Relaxed structures from a DFT study of the aqueous cleavage of the Si-Si bond of SiH2-SiH2 in the ring SiH2(SiH2)4 (a cluster model of amorphous silicon) by HF2⁻; 3 further explicit waters

They can include metastable forms and fragments. Learned potentials proposed many of the starting structures.

The reactants' complex (2 F, 17 H, 3 O and 5 Si atoms, charge -1, singlet), relaxed in B3LYP-D4 in a continuum of water:
27
pbc="F F F"
Si 0.53 1.554 -2.394
Si 1.159 2.816 -0.506
Si -0.345 2.301 1.234
Si -1.782 0.603 0.461
Si -1.564 0.601 -1.884
F -0.511 -3.274 2.776
F -0.841 -3.913 0.607
O 1.184 -1.134 2.912
O 0.533 -2.478 -1.126
O 1.362 -0.276 0.247
H 1.537 0.505 -2.702
H 0.413 2.422 -3.601
H 2.565 2.525 -0.111
H 1.089 4.272 -0.824
H -1.154 3.512 1.556
H 0.368 1.908 2.479
H -3.195 0.892 0.841
H -1.43 -0.72 1.034
H -1.719 -0.761 -2.469
H -2.633 1.461 -2.467
H -0.677 -3.588 1.718
H 0.572 -1.9 2.867
H 1.247 -0.814 1.985
H -0.063 -2.279 -1.864
H -0.008 -3.022 -0.497
H 2.293 -0.151 0.009
H 1.072 -1.062 -0.283

The products' complex (2 F, 17 H, 3 O and 5 Si atoms, charge -1, singlet), relaxed in B3LYP-D4 in a continuum of water:
27
pbc="F F F"
Si 1.877 -0.42 2.458
Si -0.433 -0.084 2.714
Si -1 1.963 1.703
Si 1.317 -2.013 -1.01
Si 2.466 -0.354 0.187
F -1.024 1.037 0.086
F -0.957 2.838 3.219
O -1.62 -0.759 -3.423
O -0.139 1.326 -2.418
O -2.922 -0.686 -0.901
H 2.626 0.644 3.189
H 2.321 -1.73 3.015
H -0.748 -0.135 4.172
H -1.117 -1.246 2.078
H 0.071 2.813 1.12
H -2.415 2.341 1.446
H 1.782 -3.353 -0.561
H 1.569 -1.903 -2.472
H 3.93 -0.58 0.019
H 2.155 0.987 -0.38
H -0.384 1.268 -1.466
H -2.557 -0.781 -1.807
H -1.037 -0.009 -3.149
H 0.827 1.255 -2.435
H -2.158 -0.405 -4.147
H -0.145 -1.927 -0.773
H -2.284 -0.085 -0.464

An intermediate (2 F, 17 H, 3 O and 5 Si atoms, charge -1, singlet), relaxed in B3LYP-D4 in a continuum of water:
27
pbc="F F F"
Si 0.033 -2.404 -0.144
Si -1.864 -1.007 -0.031
Si -1.65 0.293 -1.965
Si 0.599 0.514 -2.569
Si 1.597 -1.396 -1.602
F -1.688 1.943 -1.024
F -1.043 1.986 3.027
O 0.617 -0.183 3.337
O 2.054 0.955 1.283
O -0.092 2.546 0.923
H -0.333 -3.752 -0.666
H 0.653 -2.621 1.196
H -1.906 -0.315 1.29
H -3.082 -1.871 -0.09
H -2.797 0.829 -2.755
H -1.614 -1.079 -2.752
H 1.337 1.732 -2.117
H 0.777 0.441 -4.05
H 2.809 -1.007 -0.818
H 2.065 -2.373 -2.626
H -0.65 2.251 2.073
H -0.067 0.52 3.311
H 0.154 -0.992 3.071
H 1.627 0.417 1.993
H 2.442 0.318 0.664
H -0.69 2.293 0.165
H 0.709 1.961 0.875

An intermediate (2 F, 17 H, 3 O and 5 Si atoms, charge -1, singlet), relaxed in B3LYP-D4 in a continuum of water:
27
pbc="F F F"
Si 2.547 -2.106 0.979
Si 0.608 -2.185 -0.346
Si -1.169 -1.328 0.928
Si 2.496 1.611 0.053
Si 2.764 0.074 1.832
F -0.781 -1.843 2.467
F -1.949 3.223 -0.593
O -3.923 1.318 -0.646
O -0.354 1.796 -1.628
O -1.938 -0.395 -1.359
H 2.435 -3.164 2.027
H 3.722 -2.471 0.133
H 0.265 -3.584 -0.738
H 0.802 -1.408 -1.597
H -2.503 -1.941 0.742
H -1.223 0.139 1.095
H 3.75 1.188 -0.704
H 3.092 2.835 0.743
H 4.02 0.089 2.656
H 1.667 0.187 2.846
H -1.205 2.607 -1.041
H -3.32 2.093 -0.606
H -4.586 1.549 -1.314
H -0.796 0.909 -1.604
H 0.502 1.712 -1.088
H -2.763 0.126 -1.183
H -2.157 -1.032 -2.056

An intermediate (2 F, 17 H, 3 O and 5 Si atoms, charge -1, singlet), relaxed in B3LYP-D4 in a continuum of water:
27
pbc="F F F"
Si 0.354 -3.172 -1.042
Si 1.096 -2.537 1.097
Si -0.561 -1.372 2.3
Si -0.816 0.473 -1.869
Si 0.404 -1.413 -2.599
F -1.631 -2.758 2.224
F 0.566 0.139 2.427
O 1.199 1.466 0.412
O -1.65 3.458 -0.223
O 0.782 3.966 0.847
H -1.042 -3.689 -0.918
H 1.174 -4.326 -1.525
H 1.431 -3.787 1.846
H 2.377 -1.786 0.95
H -1.531 -0.497 1.595
H -0.563 -1.372 3.786
H -1.078 1.134 -3.21
H -2.16 -0.193 -1.655
H 1.855 -1.083 -2.78
H -0.003 -2.015 -3.913
H 0.949 0.933 1.248
H 1.084 2.465 0.627
H 0.479 1.225 -0.321
H -1.35 2.607 -0.618
H -1.932 3.994 -0.982
H 0.716 4.183 1.791
H -0.15 3.957 0.507
